Relaxed structures from a DFT study of the fcc Al(111) / 7 atomic planes of N-terminated rock-salt TaN(111) / fcc Al(111) junction

They can include metastable forms and reference structures, such as a clean host or a free molecule. Learned potentials proposed many of the starting structures, and made any amorphous part.

The stack (Al154N52Ta39), relaxed in r2SCAN under constraints:
245
Lattice="11.2688 0 0 -5.6344 9.7591 0 0 0 43" pbc="T T F"
Al 0 1.627 6.5
Al 2.817 1.627 6.5
Al 5.634 1.627 6.5
Al 8.452 1.627 6.5
Al -1.409 4.066 6.5
Al 1.409 4.066 6.5
Al 4.226 4.066 6.5
Al 7.043 4.066 6.5
Al -2.817 6.506 6.5
Al 0 6.506 6.5
Al 2.817 6.506 6.5
Al 5.634 6.506 6.5
Al -4.226 8.946 6.5
Al -1.409 8.946 6.5
Al 1.409 8.946 6.5
Al 4.226 8.946 6.5
Al 1.409 0.813 8.811
Al 4.226 0.813 8.811
Al 7.043 0.813 8.811
Al 9.86 0.813 8.811
Al 0 3.253 8.811
Al 2.817 3.253 8.811
Al 5.634 3.253 8.811
Al 8.452 3.253 8.811
Al -1.409 5.693 8.811
Al 1.409 5.693 8.811
Al 4.226 5.693 8.811
Al 7.043 5.693 8.811
Al -2.817 8.133 8.811
Al 0 8.133 8.811
Al 2.817 8.133 8.811
Al 5.634 8.133 8.811
Al 9.817 2.435 11.036
Al 1.428 2.476 11.03
Al -5.604 9.736 11.03
Al 2.847 0.015 11.077
Al 5.641 0.007 11.115
Al 7.022 2.424 11.134
Al 4.241 2.461 11.118
Al -0.025 4.901 11.079
Al 2.819 4.907 11.12
Al 5.636 4.883 11.148
Al 8.431 4.885 11.118
Al -4.2 7.312 11.127
Al -1.407 7.325 11.111
Al 1.409 7.319 11.105
Al 4.235 7.302 11.107
Al 2.815 9.736 11.072
Al 0.002 1.639 13.152
Al -1.506 3.991 13.346
Al 4.359 8.914 13.329
Al 8.469 1.5 13.378
Al 2.794 1.753 13.357
Al 1.304 4.124 13.359
Al -4.121 9.021 13.372
Al 5.628 1.63 13.522
Al 7.032 3.974 13.492
Al 4.164 4.12 13.49
Al -2.806 6.507 13.525
Al -0.074 6.475 13.484
Al 2.828 6.52 13.489
Al 5.731 6.547 13.504
Al 1.474 8.898 13.452
Al -1.397 9.021 13.471
Al 5.901 0.038 15.677
Al 2.831 0.52 15.679
Al 8.494 2.723 15.709
Al 5.358 3.206 15.739
Al 2.345 3.48 15.697
Al -0.438 4.552 15.674
Al 7.23 5.463 15.711
Al 4.298 5.917 15.681
Al 1.345 7.072 15.689
Al -1.561 7.507 15.709
Al 6.072 8.442 15.708
Al 3.302 9.41 15.675
Al -0.001 1.573 15.767
N 6.084 0.129 17.53
N 3.036 0.817 17.516
N 8.238 2.396 17.546
N -0.808 4.585 17.512
N 4.293 6.083 17.541
N 1.31 6.856 17.545
N -4.793 8.374 17.543
N 3.489 9.123 17.518
N -0.025 1.611 17.625
N 5.219 3.127 17.605
N 2.198 3.84 17.554
N 7.386 5.403 17.572
N -1.725 7.607 17.567
Ta 6.495 1.824 18.526
Ta 2.515 5.648 18.545
Ta -3.481 7.157 18.5
Ta 9.439 1.064 18.674
Ta 3.438 2.489 18.66
Ta 0.45 3.318 18.697
Ta -0.502 6.276 18.717
Ta 4.744 7.776 18.705
Ta 1.822 8.676 18.746
Ta 1.342 0.435 18.766
Ta 8.788 4.162 18.758
Ta 5.646 4.971 18.802
Ta -1.264 9.402 18.787
N 4.882 1.534 19.933
N 6.971 3.595 19.901
N 0.965 5.136 19.931
N 6.217 6.837 19.912
N 2.924 7.237 19.943
N 0.046 7.981 19.856
N 5.23 9.613 19.913
N 7.727 0.817 19.973
N 1.703 2.279 20.029
N -1.309 2.721 19.978
N 3.863 4.325 19.98
N -2.295 6.018 19.971
N -3.051 8.778 19.959
Ta 3.067 0.91 20.935
Ta 6.019 0.051 21
Ta -0.912 4.633 20.972
Ta 4.443 6.155 21.012
Ta 3.383 9.119 20.99
Ta 7.222 5.439 21.149
Ta 0.034 1.513 21.278
Ta 5.345 3.204 21.311
Ta 1.178 6.878 21.341
Ta -1.626 7.689 21.281
Ta 8.217 2.512 21.376
Ta 2.116 3.963 21.427
Ta -4.825 8.437 21.377
N 1.508 0.406 22.416
N 9.446 1.059 22.396
N 6.47 1.721 22.436
N 3.489 2.613 22.422
N 0.307 3.413 22.436
N 8.656 4.371 22.425
N 2.718 5.788 22.375
N 4.593 7.885 22.423
N 1.728 8.723 22.426
N -1.348 9.518 22.431
N 5.487 4.945 22.516
N -0.542 6.213 22.482
N -3.387 7.144 22.455
Ta -1.387 2.937 23.613
Ta 6.906 3.632 23.601
Ta 6.069 6.651 23.614
Ta -0.062 8.12 23.555
Ta 5.235 9.703 23.6
Ta 4.748 1.432 23.739
Ta 1.658 2.074 23.697
Ta 3.706 4.44 23.731
Ta 0.947 5.182 23.698
Ta 7.753 0.725 23.816
Ta 3.004 7.315 23.783
Ta -3.195 8.893 23.777
Ta -2.141 5.834 23.86
N 6.028 0.176 24.812
N 3.019 0.86 24.85
N -0.057 1.653 24.772
N 5.144 3.144 24.787
N 7.343 5.427 24.809
N 1.273 6.945 24.833
N -1.774 7.655 24.794
N 6.402 8.371 24.85
N 3.391 9.173 24.765
N 8.2 2.426 24.859
N 2.125 3.805 24.884
N -0.863 4.656 24.873
N 4.287 6.157 24.855
Al -0.148 1.587 26.628
Al 5.338 3.214 26.645
Al 3.284 9.433 26.643
Al 5.859 0.089 26.675
Al 2.783 0.568 26.705
Al 8.389 2.743 26.703
Al 2.274 3.431 26.721
Al -0.42 4.549 26.695
Al 7.173 5.533 26.666
Al 4.274 6.017 26.713
Al 1.303 7.152 26.688
Al -1.617 7.586 26.663
Al 6.057 8.417 26.7
Al 5.639 1.671 28.865
Al 7.02 4.032 28.899
Al 4.147 4.164 28.869
Al -2.838 6.547 28.85
Al -0.104 6.506 28.863
Al 2.795 6.553 28.896
Al 5.704 6.579 28.919
Al 1.463 8.947 28.9
Al -1.406 9.072 28.905
Al 8.486 1.532 29.02
Al 2.81 1.783 29.044
Al -1.525 4.039 29.019
Al 1.29 4.158 29.042
Al 4.331 8.945 29.031
Al -4.14 9.069 29.017
Al 0.015 1.682 29.229
Al -0.003 8.173 31.237
Al 7.029 0.84 31.261
Al 1.448 0.863 31.348
Al 4.25 0.874 31.261
Al -0.027 3.331 31.348
Al 2.822 3.332 31.308
Al 5.622 3.298 31.26
Al 8.419 3.282 31.302
Al -1.435 5.749 31.252
Al 4.223 5.736 31.268
Al 7.043 5.733 31.271
Al 1.399 5.759 31.272
Al -2.801 8.174 31.26
Al 2.816 8.155 31.268
Al 5.661 8.161 31.306
Al 9.845 0.83 31.35
Al 0 0.048 33.57
Al 2.817 0.048 33.57
Al 5.634 0.048 33.57
Al 8.451 0.048 33.57
Al -1.409 2.488 33.57
Al 1.408 2.488 33.57
Al 4.225 2.488 33.57
Al 7.043 2.488 33.57
Al -2.818 4.927 33.57
Al 0 4.927 33.57
Al 2.817 4.927 33.57
Al 5.634 4.927 33.57
Al -4.226 7.367 33.57
Al -1.409 7.367 33.57
Al 1.408 7.367 33.57
Al 4.225 7.367 33.57
Al 0 1.674 35.881
Al 2.817 1.674 35.881
Al 5.634 1.674 35.881
Al 8.451 1.674 35.881
Al -1.409 4.114 35.881
Al 1.408 4.114 35.881
Al 4.225 4.114 35.881
Al 7.043 4.114 35.881
Al -2.818 6.554 35.881
Al 0 6.554 35.881
Al 2.817 6.554 35.881
Al 5.634 6.554 35.881
Al -4.226 8.994 35.881
Al -1.409 8.994 35.881
Al 1.408 8.994 35.881
Al 4.225 8.994 35.881

The stack (Al154N52Ta39), relaxed in r2SCAN under constraints:
245
Lattice="11.2688 0 0 -5.6344 9.7591 0 0 0 43" pbc="T T F"
Al 2.098 0.377 6.5
Al 4.915 0.377 6.5
Al 7.733 0.377 6.5
Al 10.55 0.377 6.5
Al 0.69 2.817 6.5
Al 3.507 2.817 6.5
Al 6.324 2.817 6.5
Al 9.141 2.817 6.5
Al -0.719 5.257 6.5
Al 2.098 5.257 6.5
Al 4.915 5.257 6.5
Al 7.733 5.257 6.5
Al -2.128 7.697 6.5
Al 0.69 7.697 6.5
Al 3.507 7.697 6.5
Al 6.324 7.697 6.5
Al -0.719 2.004 8.811
Al 2.098 2.004 8.811
Al 4.915 2.004 8.811
Al 7.733 2.004 8.811
Al -2.128 4.443 8.811
Al 0.69 4.443 8.811
Al 3.507 4.443 8.811
Al 6.324 4.443 8.811
Al -3.536 6.883 8.811
Al -0.719 6.883 8.811
Al 2.098 6.883 8.811
Al 4.915 6.883 8.811
Al -4.945 9.323 8.811
Al -2.128 9.323 8.811
Al 0.69 9.323 8.811
Al 3.507 9.323 8.811
Al -2.095 6.085 11.047
Al 0.679 1.205 11.109
Al 3.497 1.194 11.103
Al 6.316 1.192 11.136
Al 9.146 1.18 11.124
Al -0.691 3.644 11.103
Al 2.098 3.636 11.092
Al 4.921 3.613 11.073
Al 7.756 3.612 11.069
Al 0.707 6.091 11.084
Al 3.509 6.068 11.094
Al 6.328 6.058 11.069
Al -3.58 8.514 11.071
Al 2.097 8.528 11.118
Al 4.905 8.493 11.133
Al -0.729 8.55 11.087
Al 7.853 5.254 13.261
Al -2.208 7.752 13.274
Al 1.973 0.321 13.392
Al 3.481 2.802 13.429
Al 6.401 2.82 13.43
Al 9.258 2.829 13.413
Al 4.977 5.162 13.362
Al 2.118 5.297 13.435
Al -0.649 5.379 13.394
Al 6.301 7.548 13.431
Al 0.626 7.803 13.38
Al 10.507 0.311 13.47
Al 4.807 0.431 13.521
Al 7.725 0.432 13.503
Al 0.718 2.894 13.508
Al 3.48 7.652 13.456
Al 3.013 1.02 15.683
Al -0.167 1.696 15.732
Al 7.965 2.3 15.708
Al 4.985 3.255 15.67
Al 2.165 3.838 15.694
Al -1.401 4.416 15.706
Al 7.025 5.159 15.711
Al 4.244 6.164 15.692
Al 1.469 6.795 15.687
Al -1.334 7.314 15.669
Al -4.93 8.791 15.715
Al 3.393 9.174 15.702
Al 0.527 9.57 15.708
N 2.973 0.853 17.539
N 5.075 3.095 17.54
N -1 4.561 17.538
N 1.196 6.829 17.538
N -1.811 7.581 17.471
N 6.406 8.383 17.549
N 6.003 0.027 17.565
N -0.121 1.636 17.605
N 8.098 2.296 17.594
N 2.075 3.859 17.56
N 7.252 5.401 17.551
N 4.262 6.092 17.567
N 3.403 9.138 17.576
Ta 6.269 1.818 18.476
Ta 0.385 3.419 18.53
Ta -3.509 7.144 18.491
Ta 4.601 7.811 18.594
Ta -1.443 9.361 18.646
Ta 9.423 1.186 18.732
Ta 2.493 5.71 18.736
Ta 1.721 8.465 18.731
Ta 1.232 0.341 18.813
Ta 3.349 2.536 18.761
Ta 8.54 4.117 18.787
Ta 5.587 4.865 18.784
Ta -0.547 6.268 18.758
N 7.701 0.568 19.946
N 6.722 3.427 19.851
N 3.726 4.242 19.945
N -2.352 6.044 19.927
N 6.041 6.735 19.913
N -0.163 8.149 19.925
N -3.007 8.721 19.931
N 5.006 9.605 19.904
N 4.839 1.342 19.95
N 1.519 2.209 19.964
N -1.259 2.837 19.956
N 0.865 4.951 19.961
N 3.121 7.452 20.045
Ta 2.978 0.865 20.954
Ta -1.019 4.661 21.011
Ta 1.255 6.827 20.981
Ta 8.128 2.452 21.082
Ta 7.264 5.279 21.065
Ta 4.313 6.003 21.08
Ta -4.795 8.511 21.078
Ta 6.137 0.013 21.336
Ta -0.056 1.467 21.314
Ta 5.15 3.201 21.319
Ta 2.095 3.794 21.426
Ta -1.775 7.598 21.417
Ta 3.449 9.211 21.372
N 9.4 1.329 22.449
N 6.424 1.826 22.436
N 0.203 3.347 22.405
N 8.657 4.143 22.437
N 2.581 5.69 22.441
N -0.341 6.255 22.422
N -3.666 7.086 22.39
N 4.786 7.829 22.422
N 1.782 8.39 22.442
N -1.378 9.495 22.43
N 1.389 0.359 22.499
N 3.502 2.429 22.451
N 5.642 5.069 22.462
Ta 7.804 0.52 23.636
Ta 6.828 3.626 23.572
Ta 3.945 4.311 23.591
Ta -2.18 5.968 23.61
Ta -0.016 8.144 23.606
Ta 5.095 9.68 23.59
Ta 1.727 2.235 23.668
Ta 0.888 5.001 23.698
Ta -3.035 8.813 23.679
Ta -1.293 2.84 23.843
Ta 2.931 7.313 23.826
Ta 4.627 1.28 23.885
Ta 6.143 6.67 23.86
N 8.184 2.36 24.745
N 6.026 0.084 24.822
N -0.05 1.64 24.841
N 5.207 3.046 24.803
N -0.908 4.623 24.797
N 7.36 5.353 24.798
N 4.353 6.139 24.797
N 1.277 6.835 24.839
N -1.763 7.608 24.836
N -4.808 8.415 24.823
N 3.435 9.067 24.819
N 2.985 0.877 24.914
N 2.202 3.907 24.873
Al 8.081 2.136 26.613
Al 2.571 1.197 26.728
Al -0.287 1.628 26.712
Al 5.407 3.147 26.659
Al 2.547 4.116 26.699
Al -0.897 4.686 26.671
Al 7.477 5.116 26.668
Al 4.64 6.046 26.67
Al 1.036 6.861 26.689
Al -1.876 7.466 26.688
Al -4.891 8.659 26.674
Al 3.486 9.13 26.685
Al 0.554 9.595 26.673
Al 4.843 8.025 28.833
Al -0.778 3.187 28.916
Al 0.633 5.536 28.927
Al -2.189 5.661 28.919
Al -3.499 8.055 28.871
Al -0.643 8.126 28.927
Al 2.084 8.141 28.857
Al 0.704 0.674 28.99
Al 9.12 0.842 28.956
Al 6.312 0.909 29.03
Al 2.015 3.079 29.033
Al 7.648 3.299 28.989
Al 3.354 5.626 28.964
Al 6.213 5.658 28.981
Al 3.565 0.712 29.071
Al 4.782 3.225 29.174
Al 3.454 7.289 31.239
Al 0.625 2.376 31.299
Al 3.436 2.37 31.346
Al 6.291 2.421 31.334
Al 9.102 2.41 31.281
Al -0.77 4.829 31.29
Al 2.036 4.825 31.294
Al 4.847 4.866 31.33
Al 7.69 4.853 31.306
Al -2.16 7.268 31.273
Al 0.656 7.266 31.264
Al 6.282 7.283 31.25
Al -3.566 9.676 31.283
Al -0.726 9.7 31.306
Al 2.07 9.72 31.265
Al 4.875 9.695 31.26
Al -0.763 1.583 33.573
Al 2.054 1.583 33.573
Al 4.871 1.583 33.573
Al 7.688 1.583 33.573
Al -2.172 4.023 33.573
Al 0.645 4.023 33.573
Al 3.462 4.023 33.573
Al 6.28 4.023 33.573
Al -3.581 6.463 33.573
Al -0.763 6.463 33.573
Al 2.054 6.463 33.573
Al 4.871 6.463 33.573
Al -4.989 8.903 33.573
Al -2.172 8.903 33.573
Al 0.645 8.903 33.573
Al 3.462 8.903 33.573
Al 0.645 0.77 35.884
Al 3.462 0.77 35.884
Al 6.28 0.77 35.884
Al 9.097 0.77 35.884
Al -0.763 3.21 35.884
Al 2.054 3.21 35.884
Al 4.871 3.21 35.884
Al 7.688 3.21 35.884
Al -2.172 5.649 35.884
Al 0.645 5.649 35.884
Al 3.462 5.649 35.884
Al 6.28 5.649 35.884
Al -3.581 8.089 35.884
Al -0.763 8.089 35.884
Al 2.054 8.089 35.884
Al 4.871 8.089 35.884

The stack (Al154N52Ta39), relaxed in r2SCAN under constraints:
245
Lattice="11.2688 0 0 -5.6344 9.7591 0 0 0 43" pbc="T T F"
Al 0 1.627 6.5
Al 2.817 1.627 6.5
Al 5.634 1.627 6.5
Al 8.452 1.627 6.5
Al -1.409 4.066 6.5
Al 1.409 4.066 6.5
Al 4.226 4.066 6.5
Al 7.043 4.066 6.5
Al -2.817 6.506 6.5
Al 0 6.506 6.5
Al 2.817 6.506 6.5
Al 5.634 6.506 6.5
Al -4.226 8.946 6.5
Al -1.409 8.946 6.5
Al 1.409 8.946 6.5
Al 4.226 8.946 6.5
Al 1.409 0.813 8.811
Al 4.226 0.813 8.811
Al 7.043 0.813 8.811
Al 9.86 0.813 8.811
Al 0 3.253 8.811
Al 2.817 3.253 8.811
Al 5.634 3.253 8.811
Al 8.452 3.253 8.811
Al -1.409 5.693 8.811
Al 1.409 5.693 8.811
Al 4.226 5.693 8.811
Al 7.043 5.693 8.811
Al -2.817 8.133 8.811
Al 0 8.133 8.811
Al 2.817 8.133 8.811
Al 5.634 8.133 8.811
Al -5.609 9.751 11.044
Al 2.831 0.017 11.082
Al 5.638 0.002 11.098
Al 7.024 2.422 11.12
Al 1.394 2.479 11.051
Al 4.226 2.461 11.11
Al 9.81 2.453 11.06
Al -2.823 4.895 11.143
Al -0.025 4.891 11.103
Al 2.807 4.895 11.123
Al 5.638 4.877 11.124
Al -4.192 7.326 11.126
Al -1.413 7.322 11.111
Al 1.412 7.309 11.084
Al 4.239 7.296 11.083
Al 2.818 9.735 11.066
Al -0.068 1.663 13.211
Al 2.743 1.747 13.343
Al 4.356 8.893 13.296
Al 8.45 1.485 13.376
Al 1.306 4.111 13.432
Al 5.757 6.526 13.439
Al 1.48 8.868 13.404
Al -1.389 9.02 13.434
Al -4.136 9.066 13.408
Al 5.611 1.612 13.47
Al -1.528 4.001 13.451
Al 7.012 3.992 13.46
Al 4.186 4.116 13.478
Al -0.016 6.504 13.459
Al 2.874 6.504 13.462
Al -2.775 6.569 13.577
Al 6.237 0.114 15.708
Al 3.502 0.811 15.678
Al 0.636 1.379 15.685
Al 8.396 2.701 15.68
Al 5.452 3.179 15.687
Al 2.524 3.572 15.733
Al -0.332 4.734 15.656
Al 7.339 5.433 15.721
Al 4.424 5.987 15.69
Al 1.507 7.075 15.712
Al -1.341 7.593 15.685
Al 6.238 8.24 15.727
Al 3.471 9.406 15.687
N 3.261 0.857 17.533
N 0.268 1.57 17.516
N 8.443 2.377 17.53
N -0.602 4.682 17.486
N -1.517 7.637 17.538
N -4.554 8.344 17.546
N 3.703 9.198 17.529
N 6.314 0.109 17.578
N 5.456 3.107 17.556
N 2.387 3.834 17.584
N 7.569 5.352 17.574
N 4.514 6.102 17.56
N 1.526 6.878 17.577
Ta 2.808 5.594 18.507
Ta -3.202 7.045 18.522
Ta 1.611 0.268 18.65
Ta 9.821 1.252 18.579
Ta 6.654 1.798 18.593
Ta 3.781 2.587 18.737
Ta 0.514 3.363 18.703
Ta -2.23 4.094 18.659
Ta 2.109 8.598 18.727
Ta -1.131 9.407 18.749
Ta 5.773 4.854 18.812
Ta -0.27 6.406 18.786
Ta 4.888 7.91 18.768
N 8.034 0.669 19.929
N 1.887 2.104 19.911
N 3.851 4.361 19.934
N 1.132 5.121 19.932
N -2.147 5.852 19.938
N 6.371 6.696 19.879
N 0.37 8.16 19.928
N -2.946 8.741 19.947
N 5.493 9.696 19.905
N 5.2 1.28 19.975
N 7.211 3.585 19.961
N 3.151 7.15 19.999
N -1.159 2.685 20.07
Ta -0.734 4.587 20.933
Ta 3.358 0.842 20.991
Ta 5.316 3.163 21.009
Ta -1.472 7.638 21.003
Ta 3.724 9.005 21.001
Ta 4.623 5.992 21.07
Ta 0.293 1.536 21.324
Ta 2.249 3.771 21.346
Ta 7.428 5.407 21.317
Ta -4.673 8.326 21.331
Ta 8.37 2.279 21.398
Ta 1.435 6.777 21.372
Ta 0.764 9.743 21.354
N 1.718 0.276 22.384
N 9.729 0.982 22.439
N 6.507 1.873 22.37
N 3.726 2.502 22.42
N 0.419 3.395 22.415
N 8.867 4.131 22.427
N 2.878 5.638 22.447
N -0.412 6.229 22.427
N -3.158 7.147 22.434
N -1.135 9.311 22.423
N 5.741 4.685 22.487
N 4.8 7.71 22.483
N 2.138 8.546 22.478
Ta 1.842 2.043 23.607
Ta 1.089 5.015 23.649
Ta 6.27 6.506 23.589
Ta 0.245 8.007 23.563
Ta 5.465 9.549 23.591
Ta 7.878 0.617 23.689
Ta -1.095 2.821 23.718
Ta 7.135 3.44 23.691
Ta 4.005 4.336 23.677
Ta 5.054 1.291 23.754
Ta -1.979 5.762 23.779
Ta -2.979 8.772 23.813
Ta 3.217 7.429 23.892
N 6.222 0.012 24.849
N 3.233 0.749 24.76
N 0.192 1.544 24.788
N 5.361 3.026 24.823
N 2.376 3.749 24.81
N 7.541 5.279 24.793
N 4.478 6.025 24.816
N 1.495 6.773 24.821
N -1.569 7.524 24.788
N 8.444 2.339 24.869
N -0.67 4.57 24.869
N -4.631 8.25 24.862
N 3.64 9.107 24.856
Al 3.14 0.568 26.639
Al 0.332 1.508 26.64
Al 7.342 5.39 26.646
Al 8.701 2.615 26.712
Al 5.445 3.044 26.686
Al 2.51 3.467 26.669
Al -0.269 4.48 26.707
Al 4.426 5.843 26.68
Al 1.471 6.907 26.688
Al -1.425 7.413 26.651
Al 6.232 8.252 26.697
Al 3.538 9.526 26.687
Al 0.384 9.669 26.697
Al 7.138 3.848 28.846
Al -2.705 6.398 28.835
Al 5.727 1.495 28.888
Al 4.272 3.986 28.918
Al 0.03 6.341 28.895
Al 2.93 6.354 28.901
Al 5.828 6.397 28.909
Al 1.6 8.751 28.872
Al -1.295 8.896 28.906
Al 8.56 1.377 29.025
Al 2.882 1.618 29.049
Al -1.4 3.88 29.016
Al 1.397 3.96 29.028
Al 4.44 8.742 29.022
Al -4.018 8.92 29.005
Al 0.066 1.491 29.228
Al 0.112 8.003 31.235
Al 9.939 0.647 31.35
Al 1.543 0.688 31.346
Al 4.35 0.698 31.267
Al 7.133 0.663 31.261
Al 0.078 3.15 31.348
Al 5.737 3.123 31.263
Al 8.525 3.114 31.3
Al 2.927 3.154 31.316
Al -1.328 5.577 31.255
Al 1.508 5.579 31.271
Al 4.336 5.563 31.277
Al 7.153 5.555 31.258
Al -2.692 8.001 31.253
Al 2.924 7.975 31.259
Al 5.773 7.987 31.298
Al -1.303 2.313 33.57
Al 1.514 2.313 33.57
Al 4.331 2.313 33.57
Al 7.149 2.313 33.57
Al -2.712 4.753 33.57
Al 0.106 4.753 33.57
Al 2.923 4.753 33.57
Al 5.74 4.753 33.57
Al -4.12 7.193 33.57
Al -1.303 7.193 33.57
Al 1.514 7.193 33.57
Al 4.331 7.193 33.57
Al -5.529 9.633 33.57
Al -2.712 9.633 33.57
Al 0.106 9.633 33.57
Al 2.923 9.633 33.57
Al 0.106 1.5 35.881
Al 2.923 1.5 35.881
Al 5.74 1.5 35.881
Al 8.557 1.5 35.881
Al -1.303 3.94 35.881
Al 1.514 3.94 35.881
Al 4.331 3.94 35.881
Al 7.149 3.94 35.881
Al -2.712 6.38 35.881
Al 0.106 6.38 35.881
Al 2.923 6.38 35.881
Al 5.74 6.38 35.881
Al -4.12 8.819 35.881
Al -1.303 8.819 35.881
Al 1.514 8.819 35.881
Al 4.331 8.819 35.881
